Relaxed structures from a DFT study of F on C's site at the C core of the basal 30° Shockley partial in SiC (P63mc)

They can include metastable forms and reference structures, such as a clean host or a free molecule. Learned potentials proposed many of the starting structures, and made any amorphous part.

The defect in the dipole's cell (C447FSi448, charge -1), relaxed in r2SCAN:
896
Lattice="19.1785 -20.1684 -0.681 18.2296 20.1684 0.7312 0 0 12.3107" pbc="T T T"
C 15.384 -0.342 0.048
C 19.059 -2.837 0.146
Si 20.82 -2.2 0.124
C 17.262 -17.959 0.195
Si 20.821 -17.33 0.202
C 20.902 -5.354 0.236
Si 19.109 -4.731 0.22
C 24.435 -2.8 0.18
Si 15.49 -2.228 0.175
Si 26.21 -2.138 0.193
Si 11.771 0.237 0.152
C 15.545 -15.437 0.285
C 20.874 -15.439 0.253
Si 19.104 -14.808 0.262
C 19.134 -12.913 0.29
C 24.49 -12.917 0.316
Si 15.581 -12.289 0.321
Si 20.918 -12.287 0.292
C 15.592 -10.407 0.319
C 20.93 -10.397 0.301
Si 17.368 -9.774 0.298
Si 22.711 -9.76 0.323
C 12.036 -7.891 0.349
C 17.365 -7.883 0.278
C 22.707 -7.859 0.315
Si 15.584 -7.264 0.292
Si 20.92 -7.244 0.28
C 15.569 -5.383 0.261
Si 13.787 -4.76 0.302
Si 24.476 -4.696 0.274
C 13.752 -2.878 0.26
C 13.802 -12.906 0.361
C 10.257 -10.389 0.423
C 26.284 -10.4 0.385
Si 12.036 -9.771 0.37
Si 10.26 -7.265 0.408
Si 26.286 -7.212 0.391
C 10.261 -5.392 0.417
C 26.283 -5.3 0.357
Si 28.07 -9.771 0.451
C 28.067 -7.858 0.476
Si 8.493 -4.755 0.509
Si 29.897 -4.703 0.543
Si 10.248 -2.24 0.502
C 31.674 -5.355 0.597
C 8.489 -2.884 0.579
C 29.94 -2.804 0.603
C 3.227 -2.84 0.672
Si 5.01 -2.211 0.662
Si 31.753 -2.195 0.691
C 10.245 -0.466 0.752
C 5.054 -0.317 0.775
C 31.877 -0.3 0.839
Si 3.312 0.318 0.791
Si 8.649 0.267 0.81
Si 35.416 0.319 0.842
Si 30.14 0.342 0.91
C 3.406 2.209 0.884
C 8.792 2.155 1.025
C 30.198 2.24 1.024
Si 7.02 2.808 0.958
Si 33.733 2.843 0.962
C 7.066 4.704 1.005
Si 5.287 5.349 0.971
Si 7.104 7.864 1.044
Si 28.476 2.972 1.14
Si 10.687 5.289 1.126
Si 32.012 5.373 1.068
C 10.684 7.208 1.125
C 28.486 4.827 1.16
Si 26.706 5.423 1.237
C 26.706 7.3 1.229
Si 12.468 7.839 1.201
Si 28.485 7.908 1.169
C 12.463 9.744 1.213
Si 24.929 10.411 1.223
C 24.936 12.295 1.217
Si 12.473 12.917 1.248
C 24.997 2.253 1.311
Si 12.505 2.761 1.337
C 12.486 4.669 1.251
C 17.86 4.72 1.349
C 23.179 4.755 1.317
Si 16.066 5.336 1.317
Si 21.4 5.373 1.337
C 16.047 7.236 1.277
C 21.382 7.266 1.306
Si 17.823 7.87 1.299
Si 23.152 7.902 1.281
C 17.817 9.761 1.29
C 23.151 9.782 1.264
Si 14.247 10.38 1.26
Si 19.596 10.398 1.291
C 14.254 12.284 1.282
C 19.605 12.292 1.301
Si 17.829 12.912 1.309
Si 23.165 12.92 1.268
C 17.855 14.803 1.342
C 23.184 14.803 1.301
Si 16.083 15.434 1.341
Si 21.419 15.436 1.341
Si 25.073 0.353 1.432
C 14.339 2.176 1.411
C 19.704 2.214 1.419
Si 17.91 2.829 1.415
Si 23.221 2.866 1.366
C 16.132 17.331 1.403
Si 17.923 17.962 1.423
C 23.345 -0.297 1.519
Si 19.805 0.318 1.521
C 17.997 19.858 1.503
C 18.059 -0.325 1.555
Si 14.493 0.277 1.59
C 19.919 -17.958 1.727
Si 18.157 -17.33 1.743
C 16.405 -2.854 1.714
C 21.736 -2.824 1.686
Si 18.155 -2.213 1.671
Si 23.503 -2.181 1.683
C 12.776 -0.379 1.689
C 18.206 -15.44 1.795
Si 16.439 -14.807 1.823
Si 21.779 -14.81 1.802
C 21.81 -12.912 1.83
Si 18.246 -12.291 1.833
C 18.259 -10.404 1.836
Si 20.037 -9.768 1.836
C 14.704 -7.895 1.841
C 20.033 -7.873 1.821
Si 18.25 -7.256 1.811
C 18.233 -5.369 1.771
C 23.586 -5.334 1.815
Si 16.447 -4.745 1.781
Si 21.786 -4.718 1.769
C 27.208 -2.722 1.814
Si 12.86 -2.253 1.805
C 16.466 -12.915 1.852
Si 12.921 -12.276 1.91
Si 23.599 -12.29 1.853
C 12.928 -10.401 1.9
C 23.607 -10.393 1.869
Si 14.705 -9.778 1.862
Si 25.392 -9.759 1.914
C 25.389 -7.847 1.919
Si 12.925 -7.279 1.877
Si 23.599 -7.23 1.859
C 12.92 -5.411 1.859
Si 27.193 -4.656 1.902
Si 9.365 -9.769 1.969
C 9.366 -7.894 1.953
Si 7.595 -7.266 2.02
Si 28.967 -7.228 2.033
C 7.602 -5.394 2.049
Si 11.145 -4.788 1.955
C 11.129 -2.926 1.995
C 28.977 -5.321 2.05
Si 5.843 -4.741 2.113
Si 29.052 -2.162 2.143
Si 32.583 -4.727 2.161
C 5.864 -2.852 2.183
C 32.632 -2.829 2.229
Si 2.351 -2.206 2.225
Si 7.645 -2.236 2.15
Si 34.432 -2.205 2.27
C 2.409 -0.311 2.309
C 7.697 -0.348 2.3
Si 0.659 0.319 2.325
Si 5.966 0.302 2.331
Si 27.634 0.55 2.345
C 34.517 -0.309 2.37
Si 32.759 0.326 2.404
Si 4.322 2.831 2.442
C 29.272 -0.295 2.455
C 6.09 2.192 2.463
C 32.839 2.217 2.496
C 4.377 4.724 2.494
Si 9.765 2.722 2.623
Si 31.087 2.86 2.565
C 9.78 4.648 2.633
C 31.12 4.748 2.613
Si 7.992 5.311 2.565
C 8.001 7.225 2.587
C 27.617 2.369 2.702
Si 29.366 5.419 2.691
C 29.373 7.295 2.7
Si 9.789 7.845 2.654
C 9.785 9.752 2.679
Si 11.569 10.384 2.744
Si 25.849 2.919 2.821
C 25.824 4.792 2.794
Si 13.386 5.312 2.791
Si 24.05 5.399 2.841
C 13.37 7.22 2.756
C 18.718 7.252 2.845
C 24.041 7.285 2.818
Si 15.149 7.855 2.806
Si 20.49 7.884 2.842
Si 25.815 7.909 2.774
C 15.142 9.751 2.804
C 20.486 9.771 2.828
C 25.815 9.783 2.755
Si 16.924 10.388 2.827
Si 22.263 10.407 2.808
C 11.57 12.294 2.771
C 16.933 12.287 2.843
C 22.272 12.296 2.811
Si 15.153 12.909 2.831
Si 20.499 12.917 2.84
C 11.59 2.116 2.873
C 22.355 2.23 2.924
Si 15.233 2.81 2.936
Si 20.573 2.846 2.944
C 15.186 4.704 2.859
C 20.524 4.735 2.887
Si 18.739 5.356 2.882
C 15.18 14.803 2.864
C 20.521 14.804 2.874
Si 18.753 15.435 2.892
C 26.054 -0.247 2.987
Si 22.447 0.335 3.038
C 17.04 2.201 2.966
C 18.796 17.329 2.951
C 15.443 -0.344 3.122
C 20.704 -0.312 3.081
Si 17.168 0.305 3.081
C 19.062 -2.838 3.225
Si 15.514 -2.231 3.245
Si 20.82 -2.2 3.203
Si 11.746 0.207 3.196
C 17.261 -17.959 3.272
Si 20.822 -17.33 3.279
C 20.876 -15.439 3.331
Si 19.104 -14.809 3.339
C 15.58 -5.39 3.337
C 20.903 -5.355 3.315
Si 19.111 -4.732 3.298
C 13.779 -2.891 3.32
C 24.451 -2.787 3.257
Si 26.237 -2.118 3.277
C 15.546 -15.437 3.362
C 13.802 -12.907 3.438
C 19.134 -12.914 3.368
C 24.493 -12.92 3.394
Si 15.582 -12.292 3.399
Si 20.919 -12.289 3.369
C 15.594 -10.411 3.396
C 20.93 -10.398 3.379
Si 12.037 -9.78 3.447
Si 17.37 -9.776 3.376
Si 22.712 -9.762 3.401
C 12.037 -7.905 3.426
C 17.369 -7.886 3.356
C 22.707 -7.862 3.393
Si 15.59 -7.27 3.369
Si 20.921 -7.245 3.358
C 26.285 -5.3 3.433
Si 13.8 -4.774 3.373
Si 24.482 -4.69 3.352
C 10.255 -10.392 3.5
C 26.285 -10.403 3.462
Si 28.07 -9.772 3.528
Si 10.255 -7.296 3.483
Si 26.286 -7.212 3.468
C 10.252 -5.438 3.491
C 28.067 -7.858 3.553
Si 8.487 -4.787 3.586
Si 29.895 -4.704 3.625
Si 10.247 -2.328 3.579
C 31.674 -5.356 3.675
C 8.48 -2.916 3.656
C 29.936 -2.806 3.693
Si 4.994 -2.215 3.74
C 3.216 -2.843 3.751
Si 31.748 -2.191 3.776
C 5.043 -0.32 3.839
C 31.858 -0.296 3.935
Si 3.306 0.317 3.861
Si 8.576 0.253 3.875
Si 35.418 0.319 3.921
Si 30.1 0.35 4.005
C 3.408 2.208 3.961
Si 7.024 2.803 4.032
Si 33.733 2.844 4.04
Si 5.29 5.346 4.048
C 8.799 2.135 4.096
C 30.201 2.238 4.108
C 7.071 4.698 4.082
Si 32.013 5.372 4.145
Si 7.106 7.86 4.12
C 10.206 -0.521 4.157
Si 28.471 2.928 4.226
C 28.482 4.803 4.242
Si 10.693 5.288 4.197
C 10.686 7.207 4.201
Si 28.484 7.907 4.247
C 12.494 4.67 4.32
Si 26.708 5.417 4.315
C 26.705 7.296 4.306
Si 12.469 7.84 4.281
C 12.464 9.745 4.292
C 23.149 9.78 4.342
Si 14.247 10.381 4.338
Si 24.927 10.406 4.303
C 24.932 12.287 4.299
Si 12.473 12.916 4.326
Si 23.163 12.915 4.348
C 24.996 2.262 4.386
Si 12.526 2.765 4.399
Si 23.221 2.866 4.442
C 17.86 4.721 4.43
C 23.178 4.755 4.395
Si 16.068 5.337 4.398
Si 21.399 5.373 4.415
C 16.048 7.237 4.357
C 21.381 7.265 4.383
Si 17.823 7.87 4.378
Si 23.151 7.9 4.359
C 17.817 9.761 4.368
Si 19.596 10.398 4.369
C 14.254 12.284 4.36
C 19.606 12.292 4.379
Si 17.83 12.912 4.388
C 17.856 14.802 4.421
C 23.178 14.796 4.381
Si 16.084 15.434 4.419
Si 21.414 15.434 4.42
Si 25.112 0.37 4.494
C 14.355 2.176 4.478
C 19.706 2.214 4.5
Si 17.912 2.831 4.496
C 16.133 17.33 4.481
Si 17.924 17.962 4.502
C 18.067 -0.324 4.643
C 23.364 -0.288 4.581
Si 14.536 0.278 4.629
Si 19.808 0.319 4.606
C 17.997 19.857 4.584
C 12.844 -0.388 4.686
C 19.921 -17.96 4.805
Si 18.158 -17.331 4.821
C 18.236 -5.371 4.85
Si 21.787 -4.717 4.846
C 16.413 -2.855 4.792
C 21.738 -2.82 4.763
Si 12.891 -2.276 4.849
Si 18.161 -2.213 4.751
Si 23.507 -2.174 4.756
C 18.207 -15.441 4.873
Si 16.439 -14.808 4.902
Si 21.78 -14.81 4.879
C 16.466 -12.916 4.931
C 21.811 -12.912 4.907
Si 18.247 -12.292 4.911
Si 23.601 -12.292 4.93
C 18.259 -10.406 4.915
C 23.607 -10.395 4.947
Si 14.708 -9.784 4.94
Si 20.037 -9.769 4.914
C 14.712 -7.904 4.917
C 20.034 -7.874 4.899
Si 18.252 -7.257 4.889
Si 23.599 -7.23 4.935
C 12.938 -5.438 4.93
C 23.586 -5.335 4.89
Si 16.452 -4.747 4.858
C 27.199 -2.732 4.895
Si 12.921 -12.278 4.988
C 12.929 -10.404 4.98
Si 9.364 -9.775 5.049
Si 25.392 -9.76 4.991
C 9.364 -7.904 5.035
C 25.389 -7.847 4.996
Si 12.934 -7.298 4.952
Si 11.164 -4.85 5.006
Si 27.19 -4.659 4.98
C 11.182 -3.024 5
Si 7.594 -7.272 5.102
Si 28.966 -7.23 5.111
C 7.598 -5.4 5.13
C 28.975 -5.325 5.129
Si 5.838 -4.749 5.191
Si 32.584 -4.728 5.238
Si 7.617 -2.246 5.215
Si 29.023 -2.15 5.222
C 5.851 -2.863 5.258
C 32.637 -2.832 5.305
Si 2.354 -2.207 5.308
Si 34.434 -2.205 5.347
C 7.612 -0.355 5.349
C 2.422 -0.312 5.393
C 34.523 -0.309 5.446
Si 0.664 0.317 5.407
Si 5.925 0.306 5.396
C 29.161 -0.265 5.516
Si 32.771 0.328 5.473
C 6.087 2.193 5.537
Si 4.322 2.834 5.518
C 32.843 2.218 5.574
Si 31.091 2.862 5.64
C 4.377 4.724 5.571
Si 7.997 5.307 5.64
Si 9.793 2.727 5.683
C 9.789 4.646 5.704
C 31.121 4.749 5.69
C 8.003 7.221 5.665
Si 9.79 7.842 5.731
C 27.588 2.373 5.776
Si 29.367 5.421 5.761
C 13.368 7.212 5.837
C 29.373 7.295 5.775
C 9.785 9.751 5.757
C 25.813 9.78 5.835
Si 11.569 10.384 5.822
C 11.57 12.294 5.849
C 10.251 -0.531 5.918
C 11.633 2.129 5.929
Si 25.834 2.93 5.896
C 15.182 4.7 5.94
C 25.818 4.799 5.874
Si 13.38 5.3 5.875
Si 24.047 5.402 5.919
C 18.718 7.252 5.924
C 24.038 7.286 5.896
Si 15.147 7.852 5.885
Si 20.491 7.884 5.921
Si 25.814 7.907 5.852
C 15.141 9.749 5.883
C 20.486 9.771 5.907
Si 16.923 10.387 5.905
Si 22.263 10.407 5.887
C 16.933 12.286 5.921
C 22.272 12.296 5.892
Si 15.154 12.909 5.909
Si 20.499 12.917 5.92
C 15.181 14.802 5.942
C 25.948 -0.285 6.043
C 17.034 2.2 6.046
C 22.359 2.23 6.003
Si 15.225 2.807 6.017
Si 20.575 2.846 6.024
C 20.525 4.735 5.966
Si 18.74 5.356 5.962
C 20.522 14.804 5.955
Si 18.754 15.435 5.971
C 18.798 17.33 6.032
Si 11.894 0.234 6.143
Si 22.458 0.336 6.11
Si 27.589 0.554 6.139
C 15.425 -0.343 6.203
C 20.712 -0.312 6.161
Si 17.158 0.304 6.164
C 19.061 -2.837 6.306
C 24.435 -2.8 6.336
Si 15.516 -2.23 6.319
Si 20.822 -2.2 6.283
Si 26.209 -2.137 6.349
C 17.261 -17.959 6.351
Si 20.824 -17.331 6.356
C 15.545 -15.437 6.441
C 20.877 -15.441 6.407
Si 19.105 -14.809 6.416
C 19.135 -12.915 6.446
Si 20.919 -12.289 6.447
C 17.37 -7.887 6.434
Si 15.591 -7.271 6.446
Si 20.92 -7.244 6.436
C 15.582 -5.392 6.414
C 20.903 -5.355 6.392
Si 13.803 -4.779 6.444
Si 19.111 -4.731 6.378
Si 24.476 -4.696 6.43
C 13.787 -2.899 6.38
C 13.802 -12.907 6.518
C 24.495 -12.923 6.472
Si 15.581 -12.292 6.478
C 15.594 -10.411 6.476
C 20.93 -10.398 6.457
C 26.285 -10.403 6.539
Si 12.038 -9.78 6.526
Si 17.37 -9.777 6.454
Si 22.712 -9.761 6.477
C 12.038 -7.904 6.505
C 22.708 -7.86 6.47
Si 26.286 -7.213 6.546
C 26.283 -5.3 6.512
Si 10.281 -2.34 6.47
C 10.256 -10.392 6.581
Si 28.07 -9.772 6.606
C 28.067 -7.858 6.632
Si 10.255 -7.297 6.562
C 10.254 -5.439 6.559
Si 8.494 -4.777 6.655
Si 29.897 -4.703 6.698
C 8.505 -2.897 6.705
C 31.674 -5.355 6.752
C 3.227 -2.84 6.834
C 29.94 -2.804 6.759
Si 5.01 -2.216 6.823
Si 31.753 -2.195 6.847
Si 8.687 0.247 6.782
C 5.072 -0.32 6.934
C 31.877 -0.3 6.994
Si 3.32 0.316 6.951
Si 35.415 0.319 7
C 3.412 2.207 7.037
Si 30.14 0.342 7.066
C 8.834 2.119 7.146
Si 7.04 2.79 7.098
Si 33.733 2.843 7.118
Si 5.294 5.341 7.124
C 30.198 2.24 7.18
C 7.079 4.689 7.156
Si 32.012 5.372 7.224
Si 7.107 7.86 7.197
Si 28.476 2.971 7.295
C 28.486 4.827 7.316
Si 10.689 5.283 7.279
C 10.684 7.203 7.28
Si 28.485 7.905 7.326
C 12.482 4.652 7.41
Si 26.706 5.422 7.393
C 16.048 7.235 7.435
C 26.705 7.299 7.385
Si 12.468 7.838 7.359
Si 23.152 7.9 7.437
C 12.463 9.744 7.37
C 17.816 9.76 7.446
C 23.15 9.781 7.421
Si 14.246 10.38 7.415
Si 19.596 10.398 7.447
Si 24.929 10.408 7.384
C 14.253 12.284 7.437
C 24.935 12.291 7.384
Si 12.473 12.916 7.403
Si 23.165 12.917 7.43
C 24.997 2.253 7.467
Si 12.498 2.735 7.496
Si 23.221 2.866 7.523
C 17.859 4.72 7.508
C 23.179 4.754 7.474
Si 16.066 5.335 7.478
Si 21.4 5.373 7.494
C 21.382 7.266 7.462
Si 17.823 7.869 7.456
C 19.605 12.292 7.458
Si 17.829 12.911 7.466
C 17.855 14.802 7.5
C 23.184 14.8 7.466
Si 16.083 15.434 7.497
Si 21.418 15.435 7.501
Si 25.073 0.353 7.589
C 14.333 2.17 7.563
C 19.702 2.213 7.578
Si 17.908 2.829 7.575
C 16.132 17.33 7.56
Si 17.922 17.962 7.581
C 12.765 -0.401 7.731
C 18.055 -0.325 7.723
C 23.345 -0.297 7.677
Si 14.487 0.275 7.71
Si 19.803 0.318 7.685
C 17.995 19.858 7.663
C 21.735 -2.824 7.844
Si 18.152 -2.213 7.832
Si 23.503 -2.182 7.84
C 19.922 -17.959 7.882
Si 18.159 -17.33 7.898
C 18.232 -5.369 7.928
Si 16.445 -4.744 7.938
Si 21.785 -4.718 7.926
C 16.399 -2.852 7.875
Si 12.881 -2.277 7.89
C 18.207 -15.441 7.95
Si 16.44 -14.807 7.979
Si 21.781 -14.811 7.955
C 16.466 -12.916 8.009
C 21.811 -12.913 7.984
Si 18.247 -12.291 7.989
Si 23.598 -12.288 8.006
C 18.259 -10.405 7.993
C 23.606 -10.392 8.023
Si 14.705 -9.778 8.018
Si 20.037 -9.768 7.992
C 14.706 -7.895 7.995
C 20.033 -7.873 7.976
Si 12.928 -7.281 8.03
Si 18.25 -7.255 7.967
Si 23.599 -7.23 8.014
C 12.925 -5.41 8.005
C 23.585 -5.334 7.971
C 11.153 -2.946 8.001
C 27.208 -2.722 7.969
Si 12.921 -12.276 8.067
C 12.928 -10.401 8.059
Si 9.366 -9.767 8.13
Si 25.392 -9.759 8.068
C 9.369 -7.891 8.118
C 25.388 -7.847 8.074
Si 11.149 -4.803 8.062
Si 27.193 -4.656 8.057
Si 7.601 -7.256 8.184
Si 28.967 -7.228 8.188
C 7.618 -5.374 8.213
C 28.977 -5.321 8.206
Si 5.856 -4.734 8.27
Si 32.582 -4.727 8.316
C 5.898 -2.839 8.336
Si 7.693 -2.228 8.293
Si 29.052 -2.162 8.299
C 32.632 -2.829 8.385
Si 2.355 -2.206 8.384
Si 34.431 -2.205 8.426
C 7.844 -0.33 8.417
C 2.418 -0.311 8.467
C 34.515 -0.309 8.526
Si 0.664 0.318 8.482
Si 6.017 0.304 8.461
Si 27.634 0.55 8.501
C 29.272 -0.295 8.61
Si 32.758 0.327 8.56
C 6.104 2.193 8.609
Si 4.326 2.828 8.592
C 4.38 4.722 8.648
C 32.839 2.217 8.652
Si 31.087 2.86 8.721
Si 7.99 5.312 8.719
C 8.001 7.225 8.742
Si 9.755 2.717 8.767
C 9.778 4.641 8.782
C 31.12 4.748 8.769
Si 29.366 5.419 8.848
Si 9.789 7.842 8.809
C 9.785 9.751 8.834
C 27.617 2.369 8.858
C 13.367 7.211 8.913
C 29.373 7.295 8.857
Si 25.816 7.909 8.931
C 25.816 9.783 8.914
Si 11.568 10.384 8.9
C 11.57 12.294 8.927
C 11.549 2.027 9.015
Si 25.849 2.919 8.977
C 15.179 4.697 9.016
C 20.524 4.735 9.044
C 25.824 4.792 8.95
Si 13.377 5.299 8.95
Si 18.739 5.356 9.039
Si 24.051 5.4 8.997
C 18.718 7.252 9.001
C 24.041 7.285 8.974
Si 15.146 7.851 8.962
Si 20.491 7.884 8.998
C 15.141 9.749 8.96
C 20.486 9.771 8.984
Si 16.923 10.387 8.983
Si 22.263 10.408 8.965
C 16.932 12.286 8.999
C 22.271 12.297 8.97
Si 15.153 12.909 8.986
Si 20.499 12.917 8.998
C 15.179 14.803 9.02
C 20.522 14.804 9.033
Si 18.754 15.435 9.049
C 26.055 -0.247 9.142
C 17.026 2.198 9.124
C 22.354 2.23 9.081
Si 15.217 2.803 9.097
Si 20.572 2.846 9.102
C 18.799 17.33 9.109
C 20.702 -0.313 9.24
Si 17.132 0.302 9.241
Si 22.445 0.335 9.196
C 15.381 -0.344 9.282
Si 11.762 0.025 9.256
C 17.262 -17.959 9.427
Si 20.826 -17.331 9.433
C 19.056 -2.838 9.384
C 24.452 -2.788 9.412
Si 15.486 -2.229 9.403
Si 20.817 -2.2 9.361
Si 26.238 -2.118 9.433
C 15.546 -15.437 9.518
C 20.877 -15.44 9.485
Si 19.105 -14.809 9.494
C 19.135 -12.914 9.523
C 24.486 -12.91 9.549
Si 20.919 -12.288 9.524
C 20.93 -10.397 9.534
Si 17.368 -9.773 9.532
C 17.365 -7.882 9.512
C 22.707 -7.861 9.548
Si 15.584 -7.262 9.524
Si 20.919 -7.244 9.514
C 15.567 -5.38 9.492
C 20.9 -5.355 9.471
Si 13.784 -4.757 9.529
Si 19.108 -4.731 9.456
Si 24.482 -4.69 9.507
C 13.738 -2.868 9.474
C 13.803 -12.906 9.595
Si 15.581 -12.29 9.555
C 15.592 -10.407 9.554
C 26.284 -10.401 9.617
Si 12.037 -9.771 9.604
Si 22.711 -9.761 9.555
C 12.038 -7.891 9.583
Si 10.262 -7.267 9.641
Si 26.286 -7.212 9.623
C 10.274 -5.393 9.639
C 26.285 -5.3 9.588
Si 10.412 -2.22 9.555
C 10.257 -10.387 9.659
Si 28.07 -9.771 9.683
C 28.067 -7.858 9.708
Si 8.526 -4.727 9.738
C 31.673 -5.355 9.831
Si 29.895 -4.704 9.781
C 8.578 -2.816 9.792
C 29.936 -2.806 9.848
C 3.233 -2.837 9.905
Si 5.02 -2.208 9.894
Si 31.748 -2.191 9.931
C 5.09 -0.313 9.981
Si 3.33 0.317 10.009
C 31.857 -0.296 10.09
Si 35.418 0.319 10.075
Si 8.464 0.395 10.085
C 3.415 2.208 10.113
Si 30.1 0.35 10.161
C 8.74 2.222 10.244
Si 33.733 2.844 10.195
Si 6.985 2.855 10.189
C 7.053 4.73 10.238
Si 5.278 5.362 10.204
C 30.201 2.238 10.264
Si 32.013 5.373 10.301
Si 7.104 7.863 10.275
Si 28.471 2.928 10.382
C 28.482 4.803 10.398
Si 10.685 5.28 10.354
C 10.682 7.202 10.356
Si 12.466 7.837 10.435
Si 28.485 7.91 10.404
C 12.462 9.743 10.447
F 10.007 0.085 10.519
C 24.996 2.262 10.541
C 12.476 4.641 10.469
Si 26.709 5.418 10.471
C 16.047 7.234 10.511
C 21.383 7.266 10.539
C 26.707 7.298 10.462
Si 17.822 7.869 10.533
Si 23.152 7.902 10.514
C 17.816 9.76 10.524
C 23.151 9.782 10.498
Si 14.246 10.38 10.493
Si 19.595 10.398 10.525
Si 24.929 10.412 10.46
C 14.253 12.284 10.515
C 19.605 12.292 10.535
C 24.936 12.296 10.457
Si 12.473 12.916 10.481
Si 17.828 12.911 10.543
Si 23.166 12.921 10.503
C 23.187 14.806 10.537
Si 25.113 0.37 10.649
C 14.324 2.17 10.637
Si 12.483 2.716 10.558
Si 23.221 2.867 10.597
C 17.858 4.719 10.585
C 23.179 4.755 10.55
Si 16.065 5.334 10.553
Si 21.401 5.374 10.57
C 17.855 14.802 10.577
Si 16.083 15.434 10.574
Si 21.421 15.438 10.575
C 16.133 17.33 10.637
C 23.365 -0.289 10.736
C 19.7 2.213 10.655
Si 17.905 2.828 10.651
Si 17.924 17.962 10.657
C 17.997 19.858 10.738
C 18.044 -0.326 10.795
Si 14.445 0.277 10.801
Si 19.795 0.317 10.759
C 21.739 -2.821 10.917
Si 18.144 -2.214 10.907
Si 23.508 -2.174 10.911
C 12.708 -0.378 10.895
C 19.923 -17.959 10.959
Si 18.159 -17.331 10.975
C 18.207 -15.441 11.028
Si 21.776 -14.807 11.035
Si 18.248 -7.254 11.044
C 18.228 -5.368 11.006
C 23.586 -5.335 11.045
Si 16.44 -4.742 11.016
Si 21.787 -4.717 11.001
C 16.389 -2.851 10.951
Si 12.854 -2.249 11.042
Si 16.439 -14.807 11.057
C 16.466 -12.915 11.086
C 21.808 -12.909 11.063
Si 12.921 -12.274 11.143
Si 18.247 -12.29 11.066
Si 23.596 -12.286 11.087
C 12.927 -10.398 11.135
C 18.258 -10.403 11.07
C 23.606 -10.39 11.102
Si 14.703 -9.773 11.096
Si 20.037 -9.767 11.069
Si 25.392 -9.758 11.147
C 14.7 -7.887 11.073
C 20.032 -7.873 11.054
Si 12.921 -7.266 11.109
Si 23.599 -7.23 11.09
C 12.912 -5.39 11.091
Si 27.191 -4.659 11.135
C 27.2 -2.732 11.05
Si 9.367 -9.76 11.205
C 9.371 -7.88 11.191
C 25.389 -7.846 11.152
Si 11.139 -4.748 11.17
C 11.118 -2.872 11.182
Si 7.602 -7.249 11.251
Si 28.966 -7.23 11.266
C 7.617 -5.367 11.275
C 28.975 -5.325 11.284
Si 5.853 -4.732 11.343
Si 32.584 -4.728 11.393
C 5.886 -2.845 11.407
Si 7.668 -2.209 11.375
Si 29.023 -2.15 11.378
C 32.637 -2.832 11.46
Si 2.359 -2.205 11.458
Si 34.434 -2.205 11.502
C 2.429 -0.309 11.537
C 7.648 -0.321 11.545
C 34.523 -0.309 11.6
Si 0.669 0.318 11.556
Si 5.935 0.316 11.571
Si 32.771 0.328 11.628
C 29.161 -0.265 11.671
C 6.077 2.208 11.696
C 32.843 2.218 11.729
Si 4.314 2.84 11.677
C 4.371 4.731 11.727
Si 31.091 2.862 11.795
C 31.121 4.75 11.845
Si 7.986 5.321 11.801
C 7.999 7.23 11.821
C 27.588 2.372 11.931
Si 9.759 2.743 11.871
C 9.775 4.658 11.867
Si 29.367 5.422 11.916
C 29.374 7.297 11.93
Si 9.788 7.844 11.887
C 9.785 9.752 11.912
C 25.819 4.8 12.029
Si 13.375 5.294 12.02
C 13.365 7.208 11.986
Si 15.145 7.85 12.038
Si 25.816 7.911 12.007
C 15.14 9.748 12.037
C 25.818 9.786 11.989
Si 11.568 10.384 11.977
Si 22.263 10.409 12.041
C 11.57 12.294 12.005
C 22.272 12.298 12.045
C 11.592 2.134 12.111
Si 25.834 2.93 12.051
C 15.178 4.697 12.091
C 20.525 4.735 12.12
Si 18.74 5.356 12.115
Si 24.048 5.404 12.074
C 18.719 7.252 12.078
C 24.041 7.288 12.051
Si 20.491 7.884 12.076
C 20.486 9.772 12.061
Si 16.922 10.387 12.06
C 16.932 12.285 12.076
Si 15.153 12.908 12.064
Si 20.499 12.918 12.074
C 15.18 14.802 12.097
C 20.523 14.805 12.107
Si 18.754 15.436 12.125
C 25.948 -0.285 12.198
C 17.025 2.198 12.199
C 22.358 2.23 12.157
Si 15.215 2.803 12.171
Si 20.574 2.845 12.177
C 18.801 17.331 12.185
C 20.71 -0.313 12.31
Si 17.132 0.302 12.315
Si 22.457 0.335 12.262
Si 27.589 0.554 12.295
